Relaxed crystal structures

Na3P (P63/mmc), relaxed in PBE:
{"group": "P6_3/mmc", "cell": {"a": 4.969, "c": 8.846}, "sites": [["Na", "2b", 0, 0, 0.25], ["Na", "4f", "1/3", "2/3", 0.5794], ["P", "2c", "1/3", "2/3", 0.25]]}

Li3P (P63/mmc), relaxed in PBE:
{"group": "P6_3/mmc", "cell": {"a": 4.229, "c": 7.552}, "sites": [["Li", "2b", 0, 0, 0.25], ["Li", "4f", "1/3", "2/3", 0.5838], ["P", "2c", "1/3", "2/3", 0.25]]}

Li2PdTe (P63/mmc), relaxed in PBE:
{"group": "P6_3/mmc", "cell": {"a": 4.61, "c": 8.277}, "sites": [["Pd", "2b", 0, 0, 0.25], ["Li", "4f", "1/3", "2/3", 0.5894], ["Te", "2c", "1/3", "2/3", 0.25]]}

K2PdTe (P63/mmc), relaxed in PBE:
{"group": "P6_3/mmc", "cell": {"a": 4.985, "c": 11.56}, "sites": [["Pd", "2b", 0, 0, 0.25], ["K", "4f", "1/3", "2/3", 0.5911], ["Te", "2c", "1/3", "2/3", 0.25]]}

Mg2IrP (P63/mmc), relaxed in PBE:
{"group": "P6_3/mmc", "cell": {"a": 4.213, "c": 8.624}, "sites": [["P", "2b", 0, 0, 0.25], ["Mg", "4f", "1/3", "2/3", 0.5864], ["Ir", "2c", "1/3", "2/3", 0.25]]}

Li3As (P63/mmc), relaxed in PBE:
{"group": "P6_3/mmc", "cell": {"a": 4.365, "c": 7.791}, "sites": [["Li", "2b", 0, 0, 0.25], ["Li", "4f", "1/3", "2/3", 0.5845], ["As", "2c", "1/3", "2/3", 0.25]]}

NaLi2As (P63/mmc), relaxed in PBE:
{"group": "P6_3/mmc", "cell": {"a": 4.825, "c": 7.812}, "sites": [["Na", "2b", 0, 0, 0.25], ["Li", "4f", "1/3", "2/3", 0.5761], ["As", "2c", "1/3", "2/3", 0.25]]}

Na2LiAs (P63/mmc), relaxed in PBE:
{"group": "P6_3/mmc", "cell": {"a": 4.696, "c": 9.233}, "sites": [["Li", "2b", 0, 0, 0.25], ["Na", "4f", "1/3", "2/3", 0.5862], ["As", "2c", "1/3", "2/3", 0.25]]}

LiCa2Sb (P63/mmc), relaxed in PBE:
{"group": "P6_3/mmc", "cell": {"a": 4.523, "c": 14.408}, "sites": [["Li", "2b", 0, 0, 0.25], ["Ca", "4f", "1/3", "2/3", 0.6083], ["Sb", "2c", "1/3", "2/3", 0.25]]}

LiBa2As (P63/mmc), relaxed in PBE:
{"group": "P6_3/mmc", "cell": {"a": 4.559, "c": 17.179}, "sites": [["Li", "2b", 0, 0, 0.25], ["Ba", "4f", "1/3", "2/3", 0.6191], ["As", "2c", "1/3", "2/3", 0.25]]}

LiCa2P (P63/mmc), relaxed in PBE:
{"group": "P6_3/mmc", "cell": {"a": 4.146, "c": 14.073}, "sites": [["Li", "2b", 0, 0, 0.25], ["Ca", "4f", "1/3", "2/3", 0.6141], ["P", "2c", "1/3", "2/3", 0.25]]}

Na3Sb (P63/mmc), relaxed in PBE:
{"group": "P6_3/mmc", "cell": {"a": 5.37, "c": 9.551}, "sites": [["Na", "2b", 0, 0, 0.25], ["Na", "4f", "1/3", "2/3", 0.5824], ["Sb", "2c", "1/3", "2/3", 0.25]]}
